Relaxed structures from a DFT study of interstitial H near the interface of Al2O3 on GaN(0001)

They can include metastable forms and reference structures, such as a clean host or a free molecule. Learned potentials proposed many of the starting structures, and made any amorphous part.

A periodic cell (Al52Ga75H5N75O79, charge +1), relaxed in r2SCAN:
286
Lattice="11.4785 0 0 -0.4415 11.47 0 -0.3313 -0.3754 23.6772" pbc="T T T"
N 7.849 5.498 0.035
N 0.79 10.095 0.03
N 8.733 2.463 0.106
N 2.518 4.01 0.077
N 10.947 4.788 0.114
N 6.949 8.556 0.145
N 6.532 0.176 0.228
N 0.331 1.693 0.186
N 4.741 6.267 0.167
N 1.68 7.064 0.246
N 3.897 9.368 0.185
N 10.034 7.838 0.301
N 9.149 10.9 0.275
Ga 5.152 1.488 0.664
Ga 2.154 2.199 0.693
Ga 7.344 3.738 0.663
Ga 4.304 4.47 0.744
Ga 2.541 10.633 0.734
Ga 8.291 0.74 0.839
Ga 10.468 3.012 0.756
Ga 1.216 5.245 0.792
Ga 9.564 5.995 0.777
Ga 6.546 6.751 0.761
Ga 3.477 7.576 0.809
Ga 0.346 8.366 0.806
Ga 5.658 9.833 0.816
Ga 10.962 11.343 0.783
Ga 8.663 9.102 0.85
N 5.182 1.442 2.659
N 2.108 2.208 2.669
N 10.496 2.976 2.716
N 7.389 3.729 2.672
N 4.299 4.492 2.712
N 1.217 5.272 2.744
N 9.599 6.016 2.741
N 6.523 6.787 2.728
N 2.536 10.626 2.705
N 10.951 11.38 2.732
N 8.283 0.697 2.772
N 3.43 7.567 2.753
N 0.346 8.34 2.755
N 8.694 9.117 2.786
N 5.641 9.858 2.758
Ga 10.02 7.832 3.23
Ga 3.429 0.942 3.334
Ga 0.352 1.704 3.349
Ga 5.632 3.215 3.324
Ga 7.826 5.495 3.347
Ga 4.753 6.272 3.349
Ga 6.503 0.188 3.359
Ga 8.721 2.488 3.362
Ga 2.541 3.981 3.355
Ga 10.933 4.747 3.375
Ga 1.672 7.051 3.381
Ga 6.938 8.567 3.386
Ga 3.863 9.362 3.364
Ga 0.794 10.122 3.388
Ga 9.178 10.902 3.377
H 10.889 7.052 4.978
N 6.525 0.172 5.312
N 3.428 0.944 5.297
N 0.349 1.695 5.311
N 8.743 2.46 5.323
N 5.633 3.215 5.288
N 2.53 3.989 5.318
N 10.929 4.756 5.344
N 7.818 5.492 5.307
N 4.753 6.286 5.306
N 1.648 7.054 5.346
N 10.156 7.707 5.287
N 6.99 8.566 5.335
N 3.873 9.352 5.32
N 0.802 10.134 5.34
N 9.205 10.86 5.332
Ga 5.189 1.441 5.947
Ga 4.309 4.493 5.927
Ga -0.076 -0.07 5.999
Ga 8.291 0.676 5.96
Ga 2.107 2.203 5.976
Ga 10.511 2.951 5.981
Ga 7.387 3.706 5.955
Ga 1.224 5.256 6.004
Ga 9.528 5.908 6.037
Ga 6.516 6.779 5.955
Ga 3.44 7.562 5.952
Ga 8.705 9.133 5.988
Ga 5.638 9.864 5.957
Ga 2.572 10.648 5.977
Ga 0.458 8.41 6.071
N -0.065 -0.101 7.949
N 8.303 0.653 7.908
N 5.181 1.44 7.892
N 2.1 2.194 7.935
N 10.522 2.945 7.94
N 7.417 3.726 7.902
N 4.315 4.504 7.869
N 9.6 6.005 7.944
N 6.544 6.802 7.894
N 3.428 7.567 7.898
N 8.785 9.066 7.901
N 5.644 9.868 7.899
N 2.541 10.624 7.923
N 1.216 5.257 7.967
N 0.359 8.317 7.975
Ga 8.741 2.439 8.547
Ga 5.634 3.223 8.509
Ga 4.768 6.291 8.495
Ga 6.981 8.6 8.52
Ga 3.871 9.357 8.544
Ga 6.518 0.193 8.556
Ga 3.429 0.929 8.59
Ga 0.355 1.666 8.639
Ga 2.575 3.97 8.551
Ga 10.912 4.731 8.602
Ga 7.827 5.51 8.586
Ga 1.691 7.044 8.6
Ga 10.075 7.772 8.603
Ga 0.804 10.097 8.645
Ga 9.207 10.873 8.583
N 5.634 3.248 10.43
N 4.785 6.316 10.413
N 6.999 8.659 10.443
N 6.494 0.243 10.499
N 3.403 0.921 10.54
N 8.745 2.442 10.48
N 2.604 3.97 10.508
N 7.815 5.524 10.533
N 10.075 7.745 10.544
N 3.86 9.37 10.48
N 9.225 10.874 10.52
N 0.35 1.63 10.63
N 10.88 4.736 10.565
N 1.703 7.024 10.57
N 0.809 10.017 10.592
Ga 1.23 5.209 11.017
Ga 7.394 3.706 11.058
Ga 4.382 4.551 11.076
Ga 6.513 6.863 11.083
Ga 3.497 7.584 11.095
Ga 8.779 9.103 11.103
Ga 5.64 9.918 11.064
Ga 8.285 0.658 11.181
Ga 5.152 1.515 11.171
Ga 2.129 2.207 11.214
Ga 10.477 2.919 11.155
Ga 2.549 10.609 11.219
Ga 9.538 6.012 11.29
Ga 0.345 8.233 11.268
Ga -0.507 11.268 11.312
H 8.325 0.589 12.712
O 1.105 5.031 12.843
O 6.592 7.393 12.837
O 4.795 1.933 12.941
O 7.32 3.359 12.876
O 4.782 4.78 12.913
O 3.89 7.509 12.891
O 9.081 8.964 12.925
O 5.34 10.001 12.876
O 1.835 2.455 13.047
O 10.395 3.003 13.085
O 9.037 6.131 13.138
O -0.247 10.714 13.101
O 2.561 10.835 13.095
O 0.228 7.854 13.165
Al 5.604 3.306 13.747
Al 8.148 7.676 13.675
Al 0.508 3.594 13.799
Al 5.301 8.389 13.813
Al 8.727 2.904 13.894
Al 4.036 6.066 13.92
Al 0.843 6.382 13.947
Al 4.171 10.902 13.94
Al 10.573 9.207 14.082
Al 1.137 11.143 14.317
Al 2.84 2.404 14.531
O 8.653 1.33 14.75
O -0.286 5.234 14.83
O 2.436 6.2 14.759
Al 9.344 5.737 14.92
O 6.968 8.627 14.856
O 5.536 0.478 15.013
O 4.118 3.602 14.99
O 4.256 9.428 14.972
O 5.087 6.861 15.064
O 9.647 7.628 15.102
O 3.045 0.746 15.217
O 0.421 0.785 15.187
O 6.652 2.982 15.226
O 8.976 4.02 15.189
O 0.711 9.622 15.232
O 9.441 10.251 15.222
Al 10.146 0.508 15.375
O 1.36 3.15 15.361
Al 7.024 1.179 15.594
O 7.533 5.95 15.653
Al 7.958 9.649 15.948
Al 6.503 7.324 16.131
Al 7.457 4.229 16.289
Al 4.499 0.848 16.5
Al 2.429 6.505 16.505
Al 0.623 1.989 16.641
Al -0.148 5.085 16.636
O 7.251 11.101 16.565
Al 4.336 3.971 16.721
Al 4.075 9.171 16.662
O 10.321 1.467 16.839
O 2.597 8.227 16.848
O 0.745 6.535 16.877
Al 0.974 9.088 16.889
O 9.735 5.831 16.965
Al 9.617 7.616 17.023
O 7.968 8.279 17.088
O 6.143 1.451 17.209
O 3.806 2.375 17.273
O 5.913 4.535 17.361
O 3.217 5.218 17.414
O 5.328 8.064 17.352
O 10.762 8.909 17.435
O 0.009 3.579 17.514
O 3.975 10.763 17.463
O 8.494 3.831 17.776
Al 9.54 2.465 18.032
Al 7.135 0.375 18.083
O 1.509 1.407 18.126
O 1.55 9.858 18.473
Al 9.053 5.369 18.7
O 8.483 1.193 18.764
Al 3.28 2.323 18.958
O 9.69 7.228 19.008
Al 5.064 7.683 19.064
Al 10.264 9.315 19.113
Al 1.526 -0.017 19.204
Al 5.881 4.643 19.188
O 5.899 10.801 19.256
O -0.637 11.031 19.304
Al 0.304 3.476 19.385
O 2.128 3.684 19.36
Al 2.917 5.328 19.372
O 4.638 6.017 19.422
O 3.741 8.819 19.433
O 8.677 10.129 19.368
Al 4.085 10.66 19.361
O 10.553 2.208 19.5
O 10.693 4.965 19.47
O 1.66 6.649 19.454
O 3.388 0.61 19.604
Al 1.936 8.452 19.649
Al 9.857 0.511 19.679
O 4.798 3.276 19.664
O 7.521 5.216 19.704
Al -0.205 6.676 19.823
O 6.491 8.097 19.94
Al 7.104 9.691 19.865
O 0.104 8.515 20.083
O 1.572 -0.276 21.137
O 6.72 2.086 21.345
O 0.527 3.62 21.314
O 3.03 5.146 21.305
O 3.972 10.628 21.329
O 9.319 0.639 21.413
Al 5.227 2.943 21.54
O 5.793 4.773 21.535
O 2.03 8.651 21.473
O 3.399 2.292 21.557
O 8.949 3.862 21.579
Al 7.589 5.134 21.637
O 10.781 6.329 21.568
O 7.231 9.762 21.638
Al 3.158 0.464 21.669
O 8.013 6.922 21.731
O 4.821 7.644 21.745
O 10.018 9.266 21.75
Al 0.467 9.596 21.754
Al 8.337 2.138 21.89
Al 2.226 3.647 21.858
Al 10.598 4.524 21.898
Al 6.62 8.071 21.878
Al 4.467 5.899 21.977
Al 3.657 9.007 22.003
Al 9.62 7.531 22.143
Al 8.756 10.485 22.129
H -0.02 1.299 22.841
H 6.236 -0.229 22.883
H 1.351 6.71 22.902
N 3.085 0.516 23.65
N 5.252 2.868 23.651

A periodic cell (Al52Ga75H5N75O79, charge -1), relaxed in r2SCAN:
286
Lattice="11.4785 0 0 -0.4415 11.47 0 -0.3313 -0.3754 23.6772" pbc="T T T"
N 7.86 5.49 0.03
N 0.785 10.09 0.011
N 8.743 2.451 0.117
N 2.522 4.014 0.088
N 10.959 4.784 0.138
N 4.761 6.25 0.136
N 6.537 0.163 0.244
N 0.337 1.68 0.205
N 1.68 7.063 0.221
N 6.947 8.555 0.152
N 3.899 9.366 0.168
N 10.018 7.827 0.262
N 9.159 10.884 0.292
Ga 5.16 1.48 0.675
Ga 2.158 2.199 0.712
Ga 7.356 3.733 0.68
Ga 2.542 10.643 0.718
Ga 10.479 3.004 0.787
Ga 4.315 4.467 0.753
Ga 1.229 5.262 0.833
Ga 9.572 6.002 0.807
Ga 6.554 6.746 0.772
Ga 3.488 7.561 0.786
Ga 0.321 8.351 0.8
Ga 10.975 11.323 0.832
Ga 8.299 0.723 0.866
Ga 8.671 9.079 0.891
Ga 5.643 9.819 0.859
N 2.55 10.707 2.635
N 5.198 1.449 2.663
N 2.107 2.23 2.678
N 10.509 2.97 2.734
N 7.4 3.723 2.677
N 4.316 4.473 2.712
N 6.545 6.778 2.73
N 3.494 7.503 2.685
N 0.265 8.309 2.699
N 8.288 0.683 2.79
N 1.236 5.309 2.767
N 9.604 6 2.753
N 8.693 9.091 2.812
N 5.598 9.841 2.788
N 10.978 11.348 2.767
Ga 3.434 0.959 3.328
Ga 5.646 3.209 3.337
Ga 4.775 6.258 3.344
Ga 6.495 0.163 3.372
Ga 0.36 1.677 3.365
Ga 8.731 2.478 3.375
Ga 2.541 4.005 3.364
Ga 10.96 4.761 3.391
Ga 7.843 5.491 3.365
Ga 1.698 7.168 3.426
Ga 10.031 7.798 3.378
Ga 6.924 8.573 3.411
Ga 3.742 9.323 3.41
Ga 0.879 10.027 3.435
Ga 9.196 10.875 3.405
H 2.119 8.848 4.049
N 6.521 0.187 5.327
N 3.422 0.928 5.3
N 0.342 1.699 5.329
N 8.737 2.47 5.334
N 5.642 3.222 5.302
N 2.541 3.973 5.329
N 10.936 4.744 5.35
N 7.847 5.514 5.321
N 4.757 6.289 5.31
N 10.066 7.806 5.339
N 1.654 6.999 5.399
N 6.976 8.584 5.359
N 3.918 9.368 5.391
N 0.747 10.136 5.406
N 9.174 10.883 5.358
Ga 5.18 1.441 5.949
Ga 4.311 4.501 5.926
Ga 11.373 -0.071 6.012
Ga 8.284 0.683 5.964
Ga 2.105 2.19 5.972
Ga 10.505 2.964 5.981
Ga 7.404 3.736 5.956
Ga 1.22 5.24 6.004
Ga 9.613 6.026 5.965
Ga 6.526 6.795 5.95
Ga 3.425 7.574 5.956
Ga 0.354 8.323 5.991
Ga 8.753 9.088 5.974
Ga 5.658 9.875 5.983
Ga 2.542 10.613 5.978
N 8.29 0.671 7.925
N 5.172 1.448 7.903
N 2.095 2.195 7.943
N 7.412 3.737 7.911
N 4.311 4.509 7.877
N 9.605 6.02 7.923
N 6.54 6.812 7.902
N 3.427 7.57 7.918
N 8.767 9.089 7.934
N 5.645 9.885 7.937
N 2.532 10.628 7.939
N -0.085 -0.088 7.975
N 10.514 2.951 7.95
N 1.212 5.246 7.986
N 0.344 8.309 7.957
Ga 8.735 2.45 8.546
Ga 5.631 3.232 8.506
Ga 2.571 3.971 8.548
Ga 4.766 6.298 8.492
Ga 6.982 8.613 8.523
Ga 3.866 9.362 8.539
Ga 6.511 0.206 8.566
Ga 3.42 0.927 8.587
Ga 0.346 1.672 8.636
Ga 10.899 4.746 8.585
Ga 7.841 5.527 8.557
Ga 1.675 7.051 8.574
Ga 10.066 7.787 8.589
Ga 0.786 10.084 8.611
Ga 9.187 10.88 8.586
N 5.628 3.253 10.437
N 4.78 6.319 10.419
N 6.484 0.253 10.519
N 3.397 0.926 10.549
N 8.737 2.452 10.488
N 2.6 3.972 10.514
N 7.812 5.532 10.525
N 10.067 7.751 10.549
N 6.989 8.662 10.459
N 3.852 9.375 10.489
N 9.21 10.886 10.537
N 0.343 1.637 10.638
N 10.87 4.742 10.566
N 1.695 7.027 10.569
N 0.799 10.019 10.585
Ga 1.222 5.214 11.003
Ga 10.472 2.928 11.146
Ga 7.389 3.719 11.052
Ga 4.374 4.557 11.072
Ga 6.509 6.866 11.073
Ga 3.486 7.586 11.087
Ga 8.771 9.107 11.096
Ga 5.631 9.921 11.062
Ga 8.277 0.669 11.186
Ga 5.142 1.523 11.177
Ga 2.121 2.212 11.21
Ga 2.536 10.611 11.208
Ga 9.532 6.019 11.277
Ga 0.338 8.237 11.252
Ga -0.514 11.27 11.296
H 8.313 0.622 12.72
O 1.1 5.028 12.839
O 6.579 7.379 12.841
O 7.312 3.374 12.88
O 4.766 4.782 12.919
O 3.875 7.508 12.894
O 9.069 8.964 12.928
O 5.337 9.993 12.883
O 4.782 1.947 12.954
O 1.833 2.455 13.051
O 10.391 3.003 13.088
O 9.029 6.132 13.14
O -0.254 10.708 13.095
O 2.556 10.84 13.099
O 0.221 7.857 13.17
Al 5.599 3.318 13.747
Al 8.136 7.672 13.665
Al 0.506 3.59 13.793
Al 5.291 8.378 13.808
Al 8.724 2.904 13.885
Al 4.018 6.066 13.922
Al 0.83 6.379 13.936
Al 4.167 10.886 13.94
Al 10.565 9.204 14.069
Al 1.126 11.15 14.301
Al 2.842 2.41 14.53
O 8.642 1.335 14.756
O -0.296 5.236 14.828
O 2.417 6.203 14.765
Al 9.334 5.737 14.918
O 6.959 8.62 14.856
O 5.522 0.471 15.014
O 4.112 3.611 15.002
O 4.246 9.416 14.977
O 5.075 6.854 15.065
O 9.645 7.627 15.106
O 0.403 0.797 15.156
O 3.028 0.758 15.232
O 6.638 2.981 15.233
O 8.97 4.017 15.186
O 0.707 9.643 15.236
O 9.434 10.245 15.218
Al 10.134 0.501 15.364
O 1.353 3.154 15.365
Al 7.011 1.176 15.593
O 7.52 5.941 15.652
Al 7.953 9.64 15.946
Al 6.494 7.317 16.128
Al 7.456 4.221 16.295
Al 4.486 0.846 16.504
Al 2.409 6.494 16.514
Al 0.617 1.967 16.628
Al -0.172 5.054 16.633
O 7.244 11.095 16.558
Al 4.345 3.97 16.732
Al 4.06 9.158 16.668
O 10.318 1.419 16.846
O 2.569 8.221 16.845
O 0.739 6.477 16.918
Al 0.97 9.126 16.894
O 9.719 5.827 16.954
Al 9.617 7.613 17.024
O 7.964 8.269 17.082
O 6.139 1.441 17.21
O 3.809 2.376 17.286
O 5.319 8.054 17.349
O 5.922 4.529 17.378
O 3.233 5.225 17.413
O 10.763 8.908 17.436
O -0.043 3.536 17.5
O 3.968 10.756 17.457
O 8.503 3.817 17.77
Al 9.571 2.463 18.023
Al 7.145 0.374 18.081
O 1.492 1.383 18.102
O 1.551 9.868 18.474
Al 9.058 5.361 18.692
O 8.49 1.2 18.759
Al 3.313 2.335 18.984
O 9.69 7.228 18.997
Al 5.067 7.683 19.068
Al 10.255 9.304 19.124
Al 1.52 -0.012 19.207
Al 5.895 4.642 19.215
O 2.126 3.683 19.322
O 8.663 10.13 19.332
O 5.898 10.806 19.252
O -0.642 11.019 19.316
Al 0.306 3.474 19.387
O 10.714 4.968 19.418
Al 2.922 5.324 19.372
O 4.645 6.015 19.422
O 3.739 8.819 19.408
Al 4.083 10.661 19.359
O 10.564 2.197 19.508
O 1.675 6.648 19.458
O 3.39 0.614 19.591
Al 1.937 8.453 19.645
Al 9.852 0.504 19.681
O 4.811 3.271 19.666
O 7.542 5.209 19.702
Al -0.197 6.667 19.808
O 6.494 8.105 19.931
Al 7.104 9.698 19.872
O 0.11 8.501 20.069
O 1.575 -0.269 21.127
O 6.737 2.09 21.338
O 0.537 3.64 21.306
O 3.042 5.133 21.29
O 3.971 10.629 21.31
O 9.316 0.626 21.413
O 3.394 2.301 21.531
O 5.809 4.768 21.503
O 10.766 6.312 21.543
O 2.036 8.665 21.456
Al 5.242 2.938 21.565
O 8.969 3.855 21.582
O 7.237 9.764 21.639
Al 3.159 0.47 21.673
Al 7.604 5.129 21.657
O 8 6.921 21.712
O 4.821 7.645 21.722
O 10.008 9.262 21.711
Al 0.469 9.601 21.76
Al 8.348 2.131 21.909
Al 2.23 3.653 21.887
Al 10.609 4.519 21.944
Al 6.619 8.075 21.898
Al 4.481 5.894 21.963
Al 3.66 9.01 22.005
Al 9.609 7.524 22.124
Al 8.761 10.479 22.157
H 6.245 -0.254 22.901
H -0.019 1.272 22.862
H 1.34 6.694 22.878
N 3.094 0.53 23.625
N 5.262 2.862 23.64

A periodic cell (Al52Ga75H5N75O79, charge -1), relaxed in r2SCAN:
286
Lattice="11.4785 0 0 -0.4415 11.47 0 -0.3313 -0.3754 23.6772" pbc="T T T"
N 7.848 5.5 0.036
N 0.795 10.084 0.044
N 8.737 2.453 0.103
N 2.52 4.007 0.058
N 10.929 4.779 0.098
N 4.743 6.266 0.142
N 6.544 0.173 0.231
N 0.34 1.687 0.204
N 1.681 7.064 0.221
N 6.961 8.549 0.158
N 3.911 9.391 0.166
N 10.05 7.83 0.3
N 9.158 10.885 0.294
Ga 5.161 1.484 0.675
Ga 2.159 2.215 0.735
Ga 7.353 3.736 0.675
Ga 4.319 4.46 0.72
Ga 10.472 3.006 0.772
Ga 1.204 5.243 0.771
Ga 9.565 6.001 0.809
Ga 6.532 6.745 0.797
Ga 3.48 7.591 0.787
Ga 5.67 9.83 0.832
Ga 2.546 10.637 0.752
Ga 10.972 11.335 0.814
Ga 8.302 0.731 0.859
Ga 0.355 8.345 0.863
Ga 8.684 9.076 0.901
N 4.363 4.433 2.637
N 5.192 1.428 2.662
N 2.12 2.249 2.696
N 10.491 2.957 2.721
N 7.409 3.721 2.671
N 1.136 5.245 2.673
N 3.451 7.651 2.687
N 2.535 10.652 2.712
N 8.292 0.687 2.783
N 9.58 6.017 2.756
N 6.481 6.775 2.751
N 0.38 8.305 2.791
N 8.722 9.082 2.82
N 5.662 9.863 2.765
N 10.96 11.373 2.753
Ga 3.422 0.968 3.347
Ga 5.651 3.203 3.318
Ga 6.512 0.182 3.372
Ga 0.371 1.71 3.363
Ga 8.728 2.479 3.375
Ga 2.572 4.104 3.394
Ga 10.912 4.744 3.372
Ga 7.806 5.505 3.364
Ga 4.638 6.244 3.392
Ga 1.759 6.959 3.427
Ga 10.076 7.795 3.395
Ga 6.943 8.547 3.409
Ga 3.871 9.384 3.358
Ga 0.802 10.093 3.407
Ga 9.183 10.878 3.403
H 2.995 5.763 4.032
N 6.514 0.181 5.325
N 3.423 0.926 5.312
N 0.338 1.687 5.326
N 8.736 2.469 5.335
N 5.638 3.225 5.291
N 10.944 4.747 5.339
N 7.854 5.513 5.322
N 3.863 9.351 5.322
N 2.526 3.935 5.382
N 4.804 6.303 5.374
N 1.629 7.071 5.402
N 10.052 7.809 5.351
N 6.967 8.592 5.357
N 0.777 10.111 5.356
N 9.18 10.881 5.354
Ga 5.18 1.451 5.948
Ga 4.304 4.507 5.93
Ga 11.385 -0.083 5.993
Ga 8.284 0.68 5.964
Ga 2.096 2.177 5.993
Ga 10.509 2.965 5.978
Ga 7.399 3.739 5.952
Ga 1.233 5.26 5.99
Ga 9.616 6.02 5.964
Ga 6.55 6.799 5.971
Ga 3.428 7.554 5.955
Ga 0.327 8.333 6.005
Ga 8.74 9.092 5.975
Ga 5.627 9.865 5.958
Ga 2.544 10.62 5.973
N 8.288 0.668 7.922
N 5.17 1.449 7.902
N 10.514 2.95 7.948
N 7.41 3.737 7.91
N 4.312 4.507 7.886
N 9.607 6.018 7.924
N 6.551 6.816 7.923
N 3.424 7.573 7.917
N 8.76 9.091 7.933
N 5.627 9.88 7.913
N 2.529 10.624 7.931
N -0.081 -0.097 7.957
N 2.089 2.185 7.962
N 1.212 5.256 7.977
N 0.334 8.319 7.967
Ga 8.733 2.451 8.542
Ga 5.63 3.232 8.509
Ga 2.567 3.972 8.54
Ga 4.769 6.299 8.487
Ga 6.975 8.619 8.523
Ga 3.859 9.36 8.543
Ga 6.506 0.202 8.555
Ga 3.421 0.924 8.59
Ga 0.341 1.665 8.636
Ga 10.903 4.746 8.582
Ga 7.845 5.524 8.564
Ga 1.671 7.056 8.573
Ga 10.058 7.786 8.592
Ga 0.786 10.085 8.619
Ga 9.19 10.878 8.58
N 5.627 3.252 10.441
N 4.778 6.32 10.418
N 6.482 0.25 10.509
N 8.735 2.451 10.485
N 2.597 3.972 10.511
N 7.812 5.53 10.531
N 6.985 8.669 10.459
N 3.85 9.376 10.489
N 9.213 10.886 10.531
N 3.397 0.922 10.55
N 0.339 1.634 10.638
N 10.87 4.742 10.563
N 1.693 7.029 10.569
N 10.062 7.751 10.551
N 0.798 10.021 10.588
Ga 1.221 5.214 11.002
Ga 10.469 2.927 11.144
Ga 7.387 3.717 11.054
Ga 4.372 4.557 11.069
Ga 6.507 6.869 11.07
Ga 3.485 7.585 11.086
Ga 8.769 9.11 11.096
Ga 5.628 9.924 11.064
Ga 8.275 0.668 11.178
Ga 5.141 1.521 11.176
Ga 2.119 2.212 11.203
Ga 2.535 10.611 11.213
Ga 9.531 6.017 11.28
Ga 0.335 8.237 11.253
Ga -0.516 11.271 11.302
H 8.307 0.613 12.713
O 1.098 5.028 12.838
O 6.578 7.384 12.839
O 7.31 3.37 12.881
O 4.763 4.779 12.92
O 3.877 7.512 12.893
O 9.068 8.966 12.929
O 5.335 10.001 12.884
O 4.783 1.938 12.955
O 1.832 2.452 13.046
O 10.39 3.002 13.087
O 9.028 6.132 13.143
O -0.255 10.708 13.099
O 2.554 10.838 13.101
O 0.219 7.856 13.17
Al 5.597 3.313 13.748
Al 8.136 7.673 13.665
Al 0.507 3.588 13.789
Al 5.292 8.384 13.807
Al 8.722 2.905 13.886
Al 4.022 6.07 13.918
Al 0.831 6.378 13.936
Al 4.165 10.895 13.942
Al 10.564 9.202 14.072
Al 1.126 11.145 14.306
Al 2.842 2.405 14.525
O 8.64 1.333 14.751
O -0.296 5.236 14.828
O 2.42 6.202 14.761
Al 9.334 5.738 14.92
O 6.96 8.622 14.857
O 5.523 0.473 15.019
O 4.113 3.601 15.003
O 4.247 9.421 14.977
O 5.075 6.858 15.066
O 9.644 7.629 15.107
O 0.406 0.793 15.163
O 3.032 0.754 15.23
O 6.64 2.981 15.234
O 8.967 4.018 15.187
O 0.708 9.635 15.237
O 9.435 10.248 15.22
Al 10.135 0.505 15.362
O 1.355 3.151 15.359
Al 7.013 1.177 15.595
O 7.52 5.943 15.656
Al 7.954 9.641 15.946
Al 6.494 7.32 16.13
Al 7.453 4.223 16.295
Al 4.486 0.847 16.508
Al 2.414 6.497 16.509
Al 0.617 1.974 16.629
Al -0.165 5.066 16.632
O 7.244 11.094 16.559
Al 4.339 3.966 16.733
Al 4.065 9.161 16.666
O 10.313 1.444 16.834
O 2.579 8.222 16.845
O 0.74 6.498 16.903
Al 0.972 9.112 16.894
O 9.723 5.828 16.956
Al 9.618 7.614 17.026
O 7.964 8.272 17.084
O 6.14 1.442 17.213
O 3.807 2.374 17.293
O 5.917 4.529 17.376
O 3.226 5.222 17.412
O 5.323 8.058 17.352
O 10.763 8.911 17.437
O -0.021 3.553 17.502
O 3.972 10.757 17.46
O 8.498 3.821 17.774
Al 9.555 2.46 18.026
Al 7.14 0.368 18.083
O 1.482 1.383 18.102
O 1.55 9.861 18.475
Al 9.055 5.365 18.695
O 8.49 1.188 18.757
Al 3.321 2.334 18.995
O 9.694 7.228 18.994
Al 5.069 7.686 19.072
Al 10.264 9.306 19.123
Al 1.525 -0.013 19.205
Al 5.892 4.649 19.213
O 2.131 3.68 19.332
O 8.672 10.124 19.346
O 5.9 10.796 19.254
O -0.637 11.021 19.317
Al 0.307 3.471 19.379
O 10.705 4.965 19.433
Al 2.921 5.326 19.371
O 4.642 6.019 19.418
O 3.74 8.82 19.419
Al 4.083 10.662 19.362
O 10.558 2.199 19.5
O 1.67 6.648 19.456
O 3.382 0.607 19.582
Al 9.856 0.503 19.683
O 4.814 3.274 19.668
O 7.536 5.225 19.7
Al 1.935 8.453 19.652
Al -0.201 6.67 19.814
O 6.501 8.097 19.936
Al 7.109 9.691 19.874
O 0.109 8.502 20.077
O 1.575 -0.275 21.14
O 6.735 2.076 21.312
O 0.53 3.631 21.293
O 3.042 5.134 21.285
O 3.971 10.638 21.313
O 9.319 0.625 21.413
O 3.393 2.287 21.522
O 5.806 4.775 21.507
O 10.772 6.316 21.548
O 2.038 8.661 21.465
Al 5.248 2.932 21.56
O 8.948 3.855 21.562
O 7.241 9.76 21.642
Al 3.153 0.465 21.694
Al 7.599 5.138 21.661
O 8.023 6.926 21.728
O 4.827 7.651 21.728
O 10.024 9.263 21.739
Al 0.474 9.597 21.78
Al 8.341 2.13 21.897
Al 2.227 3.645 21.862
Al 10.593 4.514 21.908
Al 6.631 8.07 21.904
Al 4.475 5.9 21.969
Al 3.666 9.018 22.003
Al 9.632 7.526 22.157
Al 8.764 10.478 22.157
H 6.252 -0.23 22.888
H 0 1.289 22.86
H 1.332 6.728 22.879
N 5.269 2.853 23.609
N 3.087 0.525 23.655
